Relaxed structures: Cmcm CaSO4(100) on P61 In2Se3(10-10)

3 cells of CaSO4(100) on 1 of In2Se3(10-10), with [001] along [1-210]; the film is strained by +4.2% and +3.3% in the plane and −1.5% along its normal. The learned potential PET-MAD placed the film on the substrate, for up to three pairs of terminations. DFT then relaxed up to 6 Å on each side of the interface, with the rest of the substrate held and the rest of the film rigid, and the same atoms of each slab alone.

The interface (36 Ca, 48 In, 144 O, 36 S and 72 Se atoms), relaxed in r2SCAN+rVV10:
336
Lattice="7.2031 0 0 0 19.3163 0 0 0 60.48" pbc="T T F"
Se 5.067 2.857 7.816
Se 2.423 6.289 8.091
Se 4.628 10.372 8.077
Se 2.018 13.69 8.217
Se 2.478 18.684 8.223
Se 5.296 15.627 8.376
In 2.98 3.968 8.745
In 4.662 0.604 8.817
In 4.364 12.811 8.796
In 2.749 16.016 8.912
Se 5.8 6.843 9.991
Se 1.254 2.766 10.227
Se 1.232 9.594 10.174
In 1.194 6.951 10.253
In 5.759 9.678 10.255
In 6.253 16.294 10.632
In 1.425 19.25 10.625
Se 6.122 12.696 10.748
Se 5.993 19.046 10.782
Se 1.54 16.506 11.196
Se 5.126 3.634 12.185
In 4.76 6.54 12.358
Se 2.163 12.815 12.362
In 2.555 3.28 12.471
Se 2.17 6.09 12.514
In 2.267 10.158 12.476
Se 4.597 16.055 12.624
Se 2.922 0.422 12.7
Se 4.711 9.368 12.678
In 4.662 13.394 12.682
Se 6.079 18.993 14.45
In 6.081 3.753 14.594
Se 6.271 6.388 14.572
Se 0.728 10.049 14.56
Se 1.41 15.774 14.616
In 1.287 0.534 14.689
Se 1.401 3.168 14.843
In 1.052 12.889 14.766
In 6.03 16.108 14.836
Se 5.689 13.268 15.014
Se 2.241 6.829 16.274
Se 4.87 9.607 16.457
Se 4.669 2.896 16.562
In 4.794 6.973 16.632
In 2.225 9.669 16.658
In 4.978 0.011 16.798
In 2.409 16.631 16.823
Se 2.534 12.555 16.893
Se 2.333 19.265 16.998
Se 4.962 16.488 17.182
Se 1.514 3.61 18.442
In 1.173 6.45 18.62
Se 5.802 12.826 18.613
In 6.151 3.23 18.69
Se 5.793 6.116 18.84
In 5.916 10.192 18.766
Se 6.476 0.391 18.896
In 1.122 13.412 18.862
Se 0.932 16.046 18.883
Se 1.124 9.335 19.005
Se 2.478 18.993 20.688
In 2.48 3.753 20.832
Se 2.67 6.388 20.81
Se 4.329 10.049 20.798
In 4.889 0.534 20.927
Se 5.012 15.774 20.854
In 4.654 12.889 21.004
Se 5.002 3.168 21.081
In 2.428 16.108 21.074
Se 2.088 13.268 21.252
Se 5.843 6.829 22.512
Se 1.269 9.607 22.695
Se 1.067 2.896 22.8
In 1.193 6.973 22.87
In 5.827 9.669 22.896
In 1.377 0.011 23.036
Se 6.136 12.555 23.131
In 6.01 16.631 23.061
Se 5.934 19.265 23.236
Se 1.36 16.488 23.42
Se 5.115 3.61 24.68
In 2.55 3.23 24.928
In 4.775 6.45 24.858
Se 2.201 12.826 24.851
In 2.314 10.192 25.004
Se 2.874 0.391 25.134
Se 2.191 6.116 25.078
In 4.723 13.412 25.1
Se 4.534 16.046 25.121
Se 4.726 9.335 25.243
Se 6.128 18.967 26.898
Se 0.634 10.114 26.952
Se 1.36 15.781 26.993
In 6.07 3.706 27.093
In 1.31 0.557 27.176
Se 6.093 6.353 27.155
In 1.038 12.984 27.238
Se 1.419 3.196 27.322
In 5.996 16.101 27.324
Se 5.653 13.239 27.506
Se 1.986 6.859 28.489
Se 4.743 9.494 28.938
In 2.12 9.728 28.997
In 4.453 6.838 29.131
Se 4.981 2.823 29.247
In 2.325 16.693 29.212
In 5.08 19.265 29.267
Se 2.447 0.016 29.439
Se 2.306 12.575 29.521
Se 4.843 16.399 29.626
In 0.763 6.448 30.757
In 6.843 2.616 31.135
In 5.939 10.087 31.124
In 0.662 13.835 31.126
Se 0.696 16.358 31.138
Se 6.613 0.06 31.327
Se 5.485 5.953 31.297
Se 1.095 9.152 31.303
Se 1.715 4.142 31.406
Se 5.643 12.555 31.561
O 5.477 8.854 32.998
O 5.702 2.29 33.177
O 1.864 14.467 33.162
O 5.606 14.92 33.327
O 1.878 1.882 33.352
O 2.481 8.424 33.578
O 0.833 6.646 34.052
O 4.336 16.812 34.238
O 3.149 19.295 34.236
S 5.548 9.561 34.31
Ca 1.906 17.022 34.335
Ca 5.577 19.097 34.315
S 1.964 0.871 34.405
S 5.619 3.144 34.384
O 4.411 3.999 34.35
Ca 2.004 4.096 34.399
O 6.782 4.068 34.446
Ca 5.563 6.256 34.417
O 6.807 10.322 34.416
O 4.427 10.521 34.416
O 3.111 12.792 34.423
S 1.917 13.673 34.406
S 5.526 15.927 34.382
O 6.705 16.841 34.381
O 0.785 19.272 34.406
O 3.148 6.319 34.547
S 2.074 7.349 34.483
Ca 1.995 10.537 34.53
O 0.74 12.772 34.481
Ca 5.525 12.794 34.513
O 5.463 8.535 35.385
O 5.588 2.222 35.546
O 1.944 14.626 35.545
O 2.046 1.616 35.692
O 5.458 15.168 35.669
O 1.841 8.004 35.796
O 1.951 17.855 36.648
O 5.505 18.213 36.644
O 1.863 4.977 36.658
O 5.521 5.328 36.654
O 1.939 11.428 36.674
O 5.545 11.741 36.663
Ca 5.516 2.928 37.85
Ca 5.524 9.361 37.824
S 5.524 19.073 37.849
O 4.338 0.648 37.882
O 6.716 0.639 37.856
Ca 1.922 0.903 37.884
O 0.718 3.22 37.9
O 3.105 3.259 37.868
S 1.897 4.117 37.862
S 5.517 6.192 37.856
O 4.323 7.074 37.87
O 6.697 7.094 37.853
Ca 1.911 7.3 37.939
O 0.726 9.683 37.876
O 3.117 9.681 37.893
S 1.921 10.557 37.875
S 5.534 12.624 37.856
O 4.337 13.502 37.851
O 6.72 13.516 37.851
Ca 1.928 13.829 37.853
Ca 5.524 15.86 37.878
O 0.734 16.117 37.859
O 3.114 16.114 37.897
S 1.925 17.001 37.858
O 1.905 5.042 39.036
O 5.533 5.283 39.034
O 1.905 11.481 39.036
O 5.533 11.722 39.034
O 1.905 17.92 39.036
O 5.533 18.16 39.034
O 1.909 1.821 40.092
O 5.532 2.062 40.092
O 1.909 8.26 40.092
O 5.532 8.501 40.092
O 1.909 14.699 40.092
O 5.532 14.94 40.092
O 3.101 0.034 41.279
O 0.718 0.057 41.274
S 1.91 0.927 41.276
S 5.528 2.96 41.273
O 6.722 3.829 41.28
O 4.334 3.85 41.273
Ca 1.915 4.182 41.275
Ca 5.525 6.138 41.275
O 0.718 6.496 41.274
O 3.101 6.473 41.279
S 1.91 7.366 41.276
S 5.528 9.398 41.273
O 4.334 10.289 41.273
O 6.722 10.267 41.28
Ca 1.915 10.621 41.275
Ca 5.525 12.577 41.275
O 0.718 12.935 41.274
O 3.101 12.911 41.279
S 1.91 13.804 41.276
S 5.528 15.837 41.273
O 4.334 16.728 41.273
O 6.722 16.706 41.28
Ca 1.915 17.059 41.275
Ca 5.525 19.016 41.275
O 1.905 1.823 42.458
O 5.533 2.064 42.456
O 1.905 8.262 42.458
O 5.533 8.502 42.456
O 1.905 14.701 42.458
O 5.533 14.941 42.456
O 1.909 5.041 43.514
O 5.532 5.282 43.514
O 1.909 11.48 43.514
O 5.532 11.72 43.514
O 1.909 17.919 43.514
O 5.532 18.159 43.514
O 4.334 0.631 44.696
O 6.722 0.609 44.702
Ca 1.915 0.963 44.697
Ca 5.525 2.919 44.697
O 0.718 3.277 44.696
O 3.101 3.253 44.701
S 1.91 4.146 44.698
S 5.528 6.179 44.695
O 6.722 7.048 44.702
O 4.334 7.07 44.696
Ca 1.915 7.401 44.697
Ca 5.525 9.358 44.697
O 0.718 9.716 44.696
O 3.101 9.692 44.701
S 1.91 10.585 44.698
S 5.528 12.618 44.695
O 4.334 13.509 44.696
O 6.722 13.487 44.702
Ca 1.915 13.84 44.697
Ca 5.525 15.797 44.697
O 3.101 16.131 44.701
O 0.718 16.154 44.696
S 1.91 17.024 44.698
S 5.528 19.056 44.695
O 1.905 5.042 45.88
O 5.533 5.283 45.878
O 1.905 11.481 45.88
O 5.533 11.722 45.878
O 1.905 17.92 45.88
O 5.533 18.16 45.878
O 1.909 1.821 46.937
O 5.532 2.062 46.936
O 1.909 8.26 46.937
O 5.532 8.501 46.936
O 1.909 14.699 46.937
O 5.532 14.94 46.936
O 0.722 0.032 48.108
O 3.106 0.03 48.094
S 1.914 0.91 48.11
S 5.521 2.975 48.109
O 4.327 3.851 48.091
O 6.712 3.856 48.107
Ca 1.918 4.149 48.107
Ca 5.516 6.172 48.104
O 0.722 6.47 48.108
O 3.106 6.469 48.094
S 1.914 7.348 48.11
S 5.521 9.413 48.109
O 4.327 10.29 48.091
O 6.712 10.295 48.107
Ca 1.918 10.587 48.107
Ca 5.516 12.611 48.104
O 0.722 12.909 48.108
O 3.106 12.908 48.094
S 1.914 13.787 48.11
S 5.521 15.852 48.109
O 4.327 16.728 48.091
O 6.712 16.733 48.107
Ca 1.918 17.026 48.107
Ca 5.516 19.05 48.104
O 1.922 1.776 49.316
O 5.513 2.108 49.315
O 1.922 8.215 49.316
O 5.513 8.547 49.315
O 1.922 14.654 49.316
O 5.513 14.986 49.315
O 1.924 4.838 50.324
O 5.516 5.485 50.318
O 1.924 11.277 50.324
O 5.516 11.924 50.318
O 1.924 17.716 50.324
O 5.516 18.363 50.318
Ca 1.919 0.855 51.494
Ca 5.517 3.014 51.498
Ca 1.919 7.293 51.494
Ca 5.517 9.453 51.498
Ca 1.919 13.732 51.494
Ca 5.517 15.892 51.498
S 1.917 4.116 51.633
S 5.519 6.201 51.629
S 1.917 10.555 51.633
S 5.519 12.64 51.629
S 1.917 16.993 51.633
S 5.519 19.079 51.629
O 4.339 0.677 51.721
O 6.703 0.673 51.718
O 0.734 3.206 51.715
O 3.098 3.201 51.723
O 4.339 7.116 51.721
O 6.703 7.112 51.718
O 0.734 9.645 51.715
O 3.098 9.64 51.723
O 4.339 13.555 51.721
O 6.703 13.551 51.718
O 0.734 16.083 51.715
O 3.098 16.079 51.723
O 1.914 5.151 52.665
O 5.518 5.164 52.66
O 1.914 11.59 52.665
O 5.518 11.603 52.66
O 1.914 18.029 52.665
O 5.518 18.042 52.66

The strained slab of Cmcm CaSO4(100) alone (36 Ca, 144 O and 36 S atoms), relaxed in r2SCAN+rVV10:
216
Lattice="7.2031 0 0 0 19.3163 0 0 0 33.6" pbc="T T F"
O 1.915 1.932 7.123
O 5.518 1.958 7.123
O 1.915 8.371 7.123
O 5.519 8.397 7.123
O 1.915 14.809 7.123
O 5.518 14.836 7.123
O 4.335 3.902 8.072
O 6.701 3.901 8.075
O 0.733 6.429 8.078
O 3.099 6.427 8.072
O 4.336 10.341 8.072
O 6.701 10.339 8.075
O 0.733 12.868 8.078
O 3.099 12.866 8.072
O 4.335 16.78 8.072
O 6.701 16.778 8.075
O 0.733 19.307 8.078
O 3.099 19.305 8.072
S 1.917 0.9 8.16
S 5.518 2.991 8.159
S 1.917 7.339 8.16
S 5.518 9.429 8.159
S 1.917 13.778 8.16
S 5.518 15.868 8.159
Ca 1.917 4.077 8.286
Ca 5.518 6.252 8.284
Ca 1.917 10.516 8.286
Ca 5.518 12.69 8.285
Ca 1.917 16.955 8.286
Ca 5.518 19.129 8.284
O 1.922 1.627 9.467
O 5.514 2.265 9.467
O 1.922 8.065 9.467
O 5.514 8.704 9.467
O 1.922 14.504 9.467
O 5.514 15.143 9.467
O 1.919 4.997 10.47
O 5.515 5.334 10.468
O 1.919 11.436 10.47
O 5.515 11.773 10.468
O 1.92 17.875 10.47
O 5.516 18.212 10.468
O 4.328 0.639 11.693
O 6.712 0.645 11.677
Ca 1.917 0.925 11.68
Ca 5.518 2.967 11.678
O 0.724 3.249 11.68
O 3.108 3.253 11.693
S 1.914 4.13 11.677
S 5.522 6.202 11.675
O 4.328 7.078 11.693
O 6.712 7.084 11.677
Ca 1.917 7.364 11.68
Ca 5.518 9.406 11.678
O 0.724 9.687 11.681
O 3.108 9.692 11.693
S 1.914 10.569 11.677
S 5.522 12.641 11.675
O 4.328 13.517 11.693
O 6.712 13.523 11.677
Ca 1.917 13.803 11.68
Ca 5.518 15.845 11.678
O 0.724 16.126 11.681
O 3.108 16.131 11.693
S 1.915 17.008 11.677
S 5.522 19.08 11.675
O 1.906 5.046 12.85
O 5.534 5.286 12.848
O 1.906 11.485 12.85
O 5.534 11.725 12.848
O 1.906 17.923 12.85
O 5.534 18.164 12.848
O 1.91 1.825 13.906
O 5.533 2.066 13.906
O 1.91 8.264 13.906
O 5.533 8.505 13.906
O 1.91 14.703 13.906
O 5.533 14.943 13.906
O 3.102 0.037 15.093
O 0.719 0.061 15.088
S 1.911 0.93 15.09
S 5.529 2.963 15.087
O 6.723 3.832 15.094
O 4.335 3.854 15.087
Ca 1.915 4.185 15.088
Ca 5.526 6.142 15.089
O 0.719 6.5 15.088
O 3.102 6.476 15.093
S 1.911 7.369 15.09
S 5.529 9.402 15.087
O 4.335 10.293 15.087
O 6.723 10.271 15.094
Ca 1.915 10.624 15.088
Ca 5.526 12.581 15.089
O 0.719 12.938 15.088
O 3.102 12.915 15.093
S 1.911 13.808 15.09
S 5.529 15.841 15.087
O 4.335 16.731 15.087
O 6.723 16.709 15.094
Ca 1.915 17.063 15.088
Ca 5.526 19.02 15.089
O 1.906 1.826 16.272
O 5.534 2.067 16.27
O 1.906 8.265 16.272
O 5.534 8.506 16.27
O 1.906 14.704 16.272
O 5.534 14.944 16.27
O 1.91 5.044 17.328
O 5.533 5.285 17.328
O 1.91 11.483 17.328
O 5.533 11.724 17.328
O 1.91 17.922 17.328
O 5.533 18.163 17.328
O 4.335 0.634 18.509
O 6.723 0.613 18.516
Ca 1.915 0.966 18.511
Ca 5.526 2.922 18.511
O 0.719 3.28 18.51
O 3.102 3.257 18.515
S 1.911 4.15 18.512
S 5.529 6.182 18.509
O 4.335 7.073 18.509
O 6.723 7.051 18.516
Ca 1.915 7.405 18.511
Ca 5.526 9.361 18.511
O 0.719 9.719 18.51
O 3.102 9.695 18.515
S 1.911 10.588 18.512
S 5.529 12.621 18.509
O 4.335 13.512 18.509
O 6.723 13.49 18.516
Ca 1.915 13.843 18.511
Ca 5.526 15.8 18.511
O 3.102 16.134 18.515
O 0.719 16.158 18.51
S 1.911 17.027 18.512
S 5.529 19.06 18.509
O 1.906 5.046 19.694
O 5.534 5.286 19.692
O 1.906 11.485 19.694
O 5.534 11.725 19.692
O 1.906 17.923 19.694
O 5.534 18.164 19.692
O 5.533 2.066 20.75
O 5.533 8.505 20.75
O 5.533 14.943 20.75
O 1.91 1.825 20.75
O 1.91 8.264 20.75
O 1.91 14.703 20.75
O 0.723 0.035 21.922
O 3.107 0.034 21.907
S 1.915 0.913 21.924
S 5.522 2.978 21.923
O 4.328 3.854 21.905
O 6.713 3.859 21.921
Ca 1.919 4.152 21.921
Ca 5.517 6.176 21.918
O 0.723 6.474 21.922
O 3.107 6.472 21.907
S 1.915 7.352 21.924
S 5.522 9.417 21.923
O 4.328 10.293 21.905
O 6.713 10.298 21.921
Ca 1.919 10.591 21.921
Ca 5.517 12.614 21.918
O 0.723 12.912 21.922
O 3.107 12.911 21.907
S 1.915 13.791 21.924
S 5.522 15.856 21.923
O 4.328 16.732 21.905
O 6.713 16.737 21.921
Ca 1.919 17.03 21.921
Ca 5.517 19.053 21.918
O 1.923 1.78 23.13
O 5.514 2.112 23.129
O 1.923 8.219 23.13
O 5.514 8.551 23.129
O 1.923 14.657 23.13
O 5.514 14.989 23.129
O 1.925 4.841 24.138
O 5.516 5.488 24.132
O 1.925 11.28 24.138
O 5.516 11.927 24.132
O 1.925 17.719 24.138
O 5.516 18.366 24.132
Ca 1.919 0.858 25.308
Ca 5.518 3.017 25.312
Ca 1.919 7.297 25.308
Ca 5.518 9.456 25.312
Ca 1.919 13.736 25.308
Ca 5.518 15.895 25.312
S 1.918 4.119 25.447
S 5.52 6.205 25.443
S 1.918 10.558 25.447
S 5.52 12.643 25.443
S 1.918 16.997 25.447
S 5.52 19.082 25.443
O 4.34 0.68 25.535
O 6.704 0.677 25.532
O 0.734 3.209 25.529
O 3.099 3.204 25.537
O 4.34 7.119 25.535
O 6.704 7.115 25.532
O 0.734 9.648 25.529
O 3.099 9.643 25.537
O 4.34 13.558 25.535
O 6.704 13.554 25.532
O 0.734 16.087 25.529
O 3.099 16.082 25.537
O 1.915 5.155 26.479
O 5.519 5.168 26.474
O 1.915 11.594 26.479
O 5.519 11.607 26.474
O 1.915 18.032 26.479
O 5.519 18.045 26.474

The interface (36 Ca, 48 In, 144 O, 36 S and 72 Se atoms), relaxed in r2SCAN+rVV10:
336
Lattice="7.2031 0 0 0 19.3163 0 0 0 60.48" pbc="T T F"
Se 1.992 7.139 7.038
Se 1.872 12.246 7.19
Se 4.863 9.611 7.362
In 4.394 7.189 7.912
In 2.194 9.88 7.911
Se 1.607 3.582 9.138
Se 5.685 5.518 9.198
Se 6.052 0.214 9.298
Se 1.3 16.096 9.294
In 0.967 6.34 9.373
Se 5.806 12.927 9.361
In 1.224 13.556 9.355
In 6.468 2.644 9.694
In 5.927 10.398 9.658
Se 0.909 9.1 10.02
Se 2.375 19.102 11.33
Se 2.63 6.308 11.446
Se 4.257 10.029 11.535
Se 4.916 15.878 11.538
In 4.848 0.385 11.574
In 2.626 3.654 11.554
In 4.637 13.115 11.718
In 2.253 16.042 11.654
Se 2.059 13.185 11.825
Se 5.124 3.087 11.903
Se 5.843 6.829 13.173
Se 1.269 9.607 13.356
Se 1.067 2.896 13.461
In 1.193 6.973 13.531
In 5.827 9.669 13.557
In 1.377 0.011 13.697
In 6.01 16.631 13.722
Se 6.136 12.555 13.792
Se 5.934 19.265 13.897
Se 1.36 16.488 14.081
Se 5.115 3.61 15.341
In 4.775 6.45 15.519
Se 2.201 12.826 15.511
In 2.55 3.23 15.588
Se 2.191 6.116 15.739
In 2.314 10.192 15.665
Se 2.874 0.391 15.794
In 4.723 13.412 15.76
Se 4.534 16.046 15.782
Se 4.726 9.335 15.904
Se 6.079 18.993 17.587
In 6.081 3.753 17.731
Se 6.271 6.388 17.709
Se 0.728 10.049 17.697
In 1.287 0.534 17.826
Se 1.41 15.774 17.752
In 1.052 12.889 17.903
Se 1.401 3.168 17.98
In 6.03 16.108 17.973
Se 5.689 13.268 18.151
Se 2.241 6.829 19.411
Se 4.87 9.607 19.594
Se 4.669 2.896 19.699
In 4.794 6.973 19.769
In 2.225 9.669 19.795
In 4.978 0.011 19.935
Se 2.534 12.555 20.03
In 2.409 16.631 19.96
Se 2.333 19.265 20.135
Se 4.962 16.488 20.319
Se 1.514 3.61 21.578
Se 5.802 12.826 21.749
In 6.151 3.23 21.826
In 1.173 6.45 21.757
In 5.916 10.192 21.903
Se 6.476 0.391 22.032
Se 5.793 6.116 21.977
In 1.122 13.412 21.998
Se 0.932 16.046 22.02
Se 1.124 9.335 22.142
Se 2.478 18.993 23.825
Se 2.67 6.388 23.947
Se 4.329 10.049 23.935
In 2.48 3.753 23.969
Se 5.012 15.774 23.99
In 4.889 0.534 24.064
In 4.654 12.889 24.141
Se 5.002 3.168 24.218
In 2.428 16.108 24.211
Se 2.088 13.268 24.389
Se 5.843 6.829 25.649
Se 1.269 9.607 25.832
Se 1.067 2.896 25.937
In 1.193 6.973 26.007
In 5.827 9.669 26.033
In 1.377 0.011 26.173
In 6.01 16.631 26.198
Se 6.136 12.555 26.268
Se 5.934 19.265 26.373
Se 1.36 16.488 26.556
Se 2.075 12.719 27.75
Se 5.097 3.587 27.792
In 2.531 3.411 28.068
In 4.889 6.469 28.057
Se 2.912 0.408 28.221
Se 2.241 6.213 28.227
In 2.326 10.062 28.187
In 4.564 13.281 28.163
Se 4.59 15.948 28.278
Se 4.808 9.446 28.395
Se 6.144 18.759 29.827
In 1.19 0.596 30.084
In 0.839 12.453 30.073
In 5.999 3.998 30.197
In 6.265 15.838 30.305
Se 1.301 3.155 30.446
Se 5.99 6.523 30.351
Se 1.616 15.074 30.419
Se 1.321 10.042 30.585
Se 5.573 13.149 30.571
In 4.831 0.331 31.899
Se 4.634 2.877 32.074
In 2.909 16.238 32.239
Se 2.332 18.748 32.205
Se 5.388 16.668 32.61
O 5.098 0.677 34.129
O 1.396 7.35 34.057
O 4.956 7.394 34.07
O 4.96 13.669 34.083
O 1.095 1.125 34.16
O 1.293 13.649 34.191
O 2.564 15.738 34.445
O 2.489 2.969 35.02
O 6.164 5.472 35.022
O 2.591 9.278 35.022
O 6.187 11.731 34.993
S 1.485 14.823 35.042
Ca 4.953 3.237 35.105
O 3.8 5.467 35.079
S 4.984 6.379 35.118
S 1.414 8.357 35.108
O 0.233 9.276 35.056
O 3.822 11.764 35.128
S 5.021 12.652 35.13
O 0.28 15.671 35.146
S 1.29 2.109 35.22
Ca 1.381 5.262 35.236
Ca 5.013 9.465 35.237
Ca 1.42 11.437 35.171
O 3.865 18.19 35.236
O 0.136 3.041 35.31
Ca 5.121 15.743 35.345
O 6.257 18.219 35.338
Ca 1.425 18.34 35.291
S 5.052 19.078 35.304
O 5.016 7.12 36.421
O 1.435 7.629 36.413
O 5.123 13.409 36.423
O 1.952 14.396 36.374
O 4.989 0.654 36.479
O 1.449 1.307 36.477
O 5.046 4.012 37.427
O 1.518 4.357 37.44
O 5.096 10.424 37.433
O 1.504 10.735 37.432
O 5.039 16.834 37.443
O 1.506 17.234 37.425
O 6.272 2.261 38.623
S 5.08 3.144 38.63
S 1.495 5.217 38.646
O 0.296 6.088 38.649
Ca 5.087 6.364 38.634
Ca 1.488 8.384 38.637
S 5.096 9.565 38.643
S 1.508 11.626 38.623
O 0.33 12.53 38.589
O 2.707 12.494 38.632
Ca 1.522 14.857 38.638
O 6.303 15.129 38.638
S 1.487 18.091 38.641
O 0.286 18.957 38.646
Ca 1.481 2.011 38.679
O 3.889 2.263 38.676
O 2.679 6.106 38.683
O 3.896 8.699 38.67
O 6.282 8.679 38.655
Ca 5.104 12.771 38.66
O 3.922 15.09 38.717
S 5.096 15.992 38.659
O 2.673 18.977 38.666
Ca 5.081 19.263 38.689
O 5.112 4.053 39.812
O 1.484 4.293 39.814
O 5.112 10.492 39.812
O 1.484 10.732 39.814
O 5.112 16.93 39.812
O 1.484 17.171 39.814
O 5.111 0.835 40.87
O 1.488 1.075 40.871
O 5.111 7.273 40.87
O 1.488 7.514 40.871
O 5.111 13.712 40.87
O 1.488 13.953 40.871
S 1.489 1.97 42.054
O 0.297 2.84 42.052
O 2.68 2.863 42.057
Ca 5.104 3.197 42.053
Ca 1.494 5.154 42.053
O 3.913 5.485 42.052
O 6.301 5.507 42.058
S 5.107 6.376 42.051
S 1.489 8.409 42.054
O 0.297 9.278 42.052
O 2.68 9.302 42.057
Ca 5.104 9.636 42.053
Ca 1.494 11.593 42.053
O 3.913 11.924 42.052
O 6.301 11.946 42.058
S 5.107 12.815 42.051
S 1.489 14.848 42.054
O 0.297 15.717 42.052
O 2.68 15.741 42.057
Ca 5.104 16.075 42.053
Ca 1.494 18.031 42.053
O 3.913 18.363 42.052
O 6.301 18.385 42.058
S 5.107 19.254 42.051
O 5.112 0.833 43.234
O 1.484 1.074 43.236
O 5.112 7.272 43.234
O 1.484 7.513 43.236
O 5.112 13.711 43.234
O 1.484 13.951 43.236
O 5.111 4.054 44.292
O 1.488 4.295 44.293
O 5.111 10.493 44.292
O 1.488 10.734 44.293
O 5.111 16.932 44.292
O 1.488 17.172 44.293
Ca 1.494 1.934 45.475
O 3.913 2.266 45.474
O 6.301 2.288 45.48
S 5.107 3.157 45.474
S 1.489 5.19 45.476
O 0.297 6.059 45.474
O 2.68 6.082 45.479
Ca 5.104 6.417 45.475
Ca 1.494 8.373 45.475
O 3.913 8.705 45.474
O 6.301 8.727 45.48
S 5.107 9.596 45.474
S 1.489 11.628 45.476
O 0.297 12.498 45.474
O 2.68 12.521 45.479
Ca 5.104 12.855 45.475
Ca 1.494 14.812 45.475
O 3.913 15.143 45.474
O 6.301 15.165 45.48
S 5.107 16.034 45.474
S 1.489 18.067 45.476
O 0.297 18.936 45.474
O 2.68 18.96 45.479
Ca 5.104 19.294 45.475
O 5.112 4.053 46.656
O 1.484 4.293 46.658
O 5.112 10.492 46.656
O 1.484 10.732 46.658
O 5.112 16.93 46.656
O 1.484 17.171 46.658
O 5.111 0.835 47.714
O 1.488 1.075 47.715
O 5.111 7.273 47.714
O 1.488 7.514 47.715
O 5.111 13.712 47.714
O 1.488 13.953 47.715
S 1.493 1.987 48.889
O 0.301 2.865 48.886
O 2.685 2.867 48.872
Ca 5.095 3.163 48.882
Ca 1.497 5.187 48.885
O 3.906 5.485 48.869
O 6.291 5.48 48.885
S 5.1 6.361 48.888
S 1.493 8.426 48.889
O 0.301 9.304 48.886
O 2.685 9.306 48.872
Ca 5.095 9.602 48.882
Ca 1.497 11.626 48.885
O 3.906 11.924 48.869
O 6.291 11.919 48.885
S 5.1 12.8 48.888
S 1.493 14.865 48.889
O 0.301 15.743 48.886
O 2.685 15.744 48.872
Ca 5.095 16.041 48.882
Ca 1.497 18.065 48.885
O 3.906 18.363 48.869
O 6.291 18.358 48.885
S 5.1 19.239 48.888
O 5.092 0.788 50.093
O 1.501 1.121 50.094
O 5.092 7.227 50.093
O 1.501 7.559 50.094
O 5.092 13.666 50.093
O 1.501 13.998 50.094
O 5.095 3.851 51.096
O 1.503 4.498 51.102
O 5.095 10.29 51.096
O 1.503 10.937 51.102
O 5.095 16.728 51.096
O 1.503 17.375 51.102
Ca 1.498 2.042 52.272
Ca 5.096 6.322 52.276
Ca 1.498 8.481 52.272
Ca 5.096 12.761 52.276
Ca 1.498 14.92 52.272
Ca 5.096 19.199 52.276
S 5.098 3.135 52.407
S 1.496 5.22 52.411
S 5.098 9.573 52.407
S 1.496 11.659 52.411
S 5.098 16.012 52.407
S 1.496 18.098 52.411
O 3.918 2.22 52.499
O 6.282 2.224 52.496
O 0.312 6.13 52.493
O 2.677 6.135 52.501
O 3.918 8.659 52.499
O 6.282 8.662 52.496
O 0.312 12.569 52.493
O 2.677 12.573 52.501
O 3.918 15.097 52.499
O 6.282 15.101 52.496
O 0.312 19.008 52.493
O 2.677 19.012 52.501
O 1.493 4.184 53.443
O 5.097 4.171 53.438
O 1.493 10.623 53.443
O 5.097 10.61 53.438
O 5.097 17.049 53.438
O 1.493 17.062 53.443
